Relaxed structures: Ni2In with Au on 5 of 16 Ni sites and Al on 4 of 8 In sites

The cell and atoms relaxed within their starting symmetry. The learned potential PET-MAD chose the sites of any additives.

The crystal (Al4Au5In4Ni11), relaxed in r2SCAN:
24
Lattice="7.1272 0.0736 0.2505 -1.3392 6.432 0.0136 -2.6163 -3.1837 7.1512" pbc="T T T"
Ni 0.919 4.975 0.147
Al 2.939 0.682 1.254
Ni 3.405 5.5 1.312
Ni 0.81 2.209 1.364
In 5.72 3.843 1.434
Au 1.082 -0.559 2.504
Ni 3.704 2.611 2.488
Al 1.749 4.199 2.517
In 5.811 1.072 2.614
Ni 3.548 -0.014 3.686
Au 1.645 1.807 3.819
Ni -0.435 3.358 3.764
Au 4.378 4.871 3.833
Ni -0.489 0.71 4.841
Al 1.471 -0.949 4.999
In 4.408 2.297 5.023
Ni 2.042 4.071 4.954
In -2.477 -0.569 5.986
Ni -0.271 -2.244 6.066
Ni 2.415 0.968 6.129
Al 0.355 2.676 6.093
Ni 2.283 -1.609 7.237
Au 0.244 0.056 7.259
Au 3.102 3.297 7.324
